Relaxed structures: R-3m RbNdS2(0001) on Fd-3m C(111)

2 cells of RbNdS2(0001) on 6 of C(111), with [11-20] along [1-21]; the film is strained by +3.9% and +3.9% in the plane and −3.4% along its normal. The learned potential PET-MAD placed the film on the substrate, for up to three pairs of terminations. DFT then relaxed up to 6 Å on each side of the interface, with the rest of the substrate held and the rest of the film rigid, and the same atoms of each slab alone.

The strained slab of R-3m RbNdS2(0001) alone (6 Nd, 6 Rb and 12 S atoms), relaxed in r2SCAN+rVV10:
24
Lattice="0 4.3586 0 -7.5494 0 0 0 0 35.84" pbc="T T F"
Rb -3.755 0.719 7.144
S -2.488 2.898 9.032
S -6.186 0.719 9.11
Nd -1.155 0.718 10.475
Nd -4.989 2.898 10.57
S -3.671 0.719 11.986
S -7.512 2.898 11.967
Rb -6.221 0.719 14.232
Rb -2.446 2.898 14.232
S -1.188 0.719 16.477
S -4.962 2.898 16.477
Nd -3.703 0.718 17.919
Nd -7.478 2.897 17.919
S -6.22 0.718 19.364
S -2.445 2.897 19.364
Rb -1.188 0.719 21.608
Rb -4.962 2.898 21.608
S -3.735 0.719 23.82
S -7.448 2.898 23.828
Nd -2.423 2.896 25.274
Nd -6.245 0.715 25.369
S -1.216 0.719 26.776
S -4.92 2.897 26.843
Rb -3.666 0.713 28.77
